Relaxed structures from a DFT study of a free-standing (111) film of 5 cation layers cut from monoclinic (P21/c) ZrO2; with 3 HCl taken up on each face per 49 Å² cell

They can include metastable forms, forms that only their symmetry keeps from distorting, and reference structures, such as a clean host or a free molecule. Many lattices were held, and may come from another functional. Learned potentials proposed many of the starting structures, and made any amorphous part.

A film (6 Cl, 6 H, 40 O and 20 Zr atoms), relaxed in r2SCAN+rVV10:
72
Lattice="7.3283 0 0 -3.1496 6.743 0 0 0 30" pbc="T T F"
H 6.081 1.693 6.987
H 4.578 2.067 7.033
Cl 3.949 4.184 6.991
O 5.198 1.322 7.2
Cl 0.424 2.836 7.359
Cl -0.802 6.272 7.384
H 4.046 6.507 7.816
O 1.691 5.318 8.598
O 7.116 0.185 8.691
O 3.456 2.011 8.997
Zr 4.991 0.514 9.261
Zr 1.64 1.163 9.255
Zr 3.276 4.134 9.417
Zr -0.06 4.57 9.387
O 5.289 4.267 9.907
O 1.317 3.126 9.98
O -0.024 6.535 10.198
O 2.81 5.744 10.739
O 5.721 1.622 10.828
O 1.12 0.914 11.251
O 3.38 3.191 11.458
O -0.095 4.382 11.617
Zr 5.322 3.369 11.964
Zr 1.435 2.935 12.146
Zr 6.56 0.161 12.216
Zr -0.479 6.464 12.338
O -2.374 5.467 12.68
O 1.458 6.725 12.921
O -0.476 2.21 13.074
O 2.3 1.457 13.436
O 1.938 4.029 13.78
O 4.705 3.235 14.045
O -0.393 5.526 14.277
O 3.487 6.681 14.447
Zr -2.343 5.219 14.901
Zr 1.567 5.739 14.879
Zr 6.268 2.033 15.121
Zr 2.849 2.553 15.099
O 4.348 1.091 15.553
O 0.899 2.246 15.723
O 3.129 4.537 15.955
O -1.43 3.743 16.22
O -1.794 6.315 16.564
O 0.982 5.561 16.926
O 6.376 1.047 17.079
O 2.88 2.304 17.32
Zr 0.985 1.308 17.662
Zr 4.424 0.867 17.784
Zr -0.929 4.838 17.854
Zr 2.512 4.401 18.036
O 0.601 3.389 18.384
O 4.454 4.58 18.542
O 2.535 0.115 18.749
O 2.113 6.148 19.172
O 5.023 2.027 19.262
O 0.529 1.235 19.802
O -0.811 4.646 20.021
O 2.545 3.502 20.093
Zr 0.565 3.2 20.614
Zr 4.557 3.637 20.583
Zr 5.992 0.513 20.74
Zr -1.135 6.608 20.746
O 4.378 5.759 21.004
O 3.868 0.84 21.31
O 6.143 2.452 21.401
H 3.788 1.263 22.184
Cl 1.307 1.497 22.617
Cl 0.082 4.931 22.642
O 2.635 6.448 22.801
Cl 3.884 3.584 23.009
H 3.255 5.704 22.969
H 1.751 6.076 23.013

A film (6 Cl, 6 H, 40 O and 20 Zr atoms), relaxed in r2SCAN+rVV10:
72
Lattice="7.3283 0 0 -3.1496 6.743 0 0 0 30.8" pbc="T T F"
H 4.376 0.493 6.993
H 4.453 2.036 7.325
Cl 3.712 4.087 7.427
O 4.855 1.153 7.509
Cl -0.033 3.545 7.482
Cl -1.239 6.434 7.915
H -0.434 1.857 8.354
O 1.622 5.512 9.083
O -0.406 1.317 9.185
O 3.418 2.093 9.587
Zr 5.001 0.665 9.745
Zr 1.637 1.232 9.835
Zr -0.168 4.642 9.76
Zr 3.195 4.256 9.857
O 1.271 3.263 10.349
O 5.244 4.22 10.337
O -0.126 6.556 10.689
O 3.196 6.11 10.887
O 5.335 1.633 11.569
O 1.093 1.075 11.795
O 3.232 3.617 11.976
O -0.196 4.381 12.127
Zr 5.238 3.454 12.452
Zr 1.388 3.035 12.634
Zr 6.512 0.239 12.716
Zr -0.505 6.52 12.833
O -2.381 5.583 13.182
O 1.503 6.398 13.307
O -0.504 2.188 13.587
O 2.529 1.586 13.783
O 1.699 3.926 14.437
O 4.689 3.314 14.544
O -0.457 5.807 14.852
O 3.425 6.664 14.99
Zr -2.345 5.251 15.412
Zr 1.552 5.715 15.384
Zr 6.275 2.056 15.632
Zr 2.843 2.511 15.608
O 4.408 1.104 16.03
O 0.956 1.957 16.169
O 3.134 4.453 16.472
O -1.177 3.852 16.564
O -2.053 6.169 17.245
O 1.011 5.589 17.441
O 6.32 1.409 17.73
O 2.881 2.174 17.837
Zr 1.005 1.246 18.191
Zr 4.478 0.788 18.322
Zr -0.872 4.733 18.371
Zr 2.59 4.33 18.56
O 0.723 3.388 18.88
O 4.611 4.076 19.003
O -0.602 6.68 19.211
O 2.549 6.148 19.443
O 4.544 1.595 20.181
O 0.65 1.231 20.347
O -0.767 4.485 20.612
O 2.594 3.627 20.7
Zr 4.658 3.492 21.06
Zr 0.682 3.134 21.249
Zr -1.094 6.542 21.178
Zr 6.001 0.322 21.341
O 4.472 5.663 21.416
O 0.943 6.272 21.777
O 6.184 2.271 21.888
H 0.971 5.828 22.657
Cl 1.988 1.495 22.995
O 4.312 3.703 23.271
Cl 0.283 4.178 23.578
H 3.918 4.555 23.58
H 5.106 3.523 23.8
Cl 3.033 6.534 23.807

A film (6 Cl, 6 H, 40 O and 20 Zr atoms), relaxed in r2SCAN+rVV10:
72
Lattice="7.3283 0 0 -3.1496 6.743 0 0 0 30.3" pbc="T T F"
H 6.089 1.682 7.017
Cl 3.957 4.173 7.019
H 4.586 2.056 7.063
O 5.205 1.311 7.23
Cl 0.43 2.825 7.387
Cl -0.794 6.262 7.41
H 4.053 6.494 7.845
O 1.698 5.307 8.626
O 7.123 0.173 8.719
O 3.463 2 9.025
Zr 4.998 0.502 9.289
Zr 1.647 1.153 9.281
Zr 3.284 4.123 9.446
Zr -0.052 4.559 9.414
O 5.296 4.258 9.935
O 1.324 3.115 10.007
O -0.018 6.525 10.225
O 2.816 5.733 10.767
O 5.73 1.612 10.853
O 1.128 0.905 11.278
O 3.388 3.18 11.484
O -0.087 4.373 11.644
Zr 5.331 3.36 11.99
Zr 6.569 0.152 12.241
Zr 1.444 2.925 12.173
Zr -0.473 6.457 12.365
O -2.367 5.458 12.705
O 1.466 6.716 12.945
O -0.468 2.201 13.1
O 2.308 1.448 13.463
O 1.944 4.02 13.806
O 4.712 3.227 14.071
O -0.387 5.523 14.304
O 3.495 6.673 14.472
Zr -2.337 5.211 14.926
Zr 1.575 5.732 14.897
Zr 6.277 2.026 15.147
Zr 2.857 2.543 15.129
O 4.358 1.082 15.577
O 0.909 2.236 15.75
O 3.132 4.531 15.982
O -1.415 3.74 16.237
O -1.8 6.309 16.595
O 0.982 5.558 16.945
O 6.382 1.058 17.108
O 2.89 2.291 17.348
Zr 0.991 1.309 17.698
Zr 4.434 0.85 17.807
Zr -0.913 4.839 17.867
Zr 2.51 4.401 18.061
O 0.624 3.383 18.407
O 4.468 4.527 18.549
O 2.533 0.113 18.776
O 2.149 6.136 19.175
O 5.013 1.996 19.304
O 0.526 1.248 19.851
O -0.805 4.641 20.013
O 2.552 3.534 20.164
Zr 4.579 3.625 20.542
Zr 0.562 3.209 20.661
Zr 5.994 0.487 20.806
Zr -1.148 6.609 20.771
O 4.376 5.738 20.999
O 3.886 0.754 21.313
O 6.122 2.465 21.446
H 3.915 0.756 22.286
Cl 1.451 1.662 22.618
Cl -0.082 4.956 22.666
O 4.069 3.69 22.752
H 3.663 4.544 23.031
Cl 2.743 6.562 23.245
H 4.869 3.564 23.283
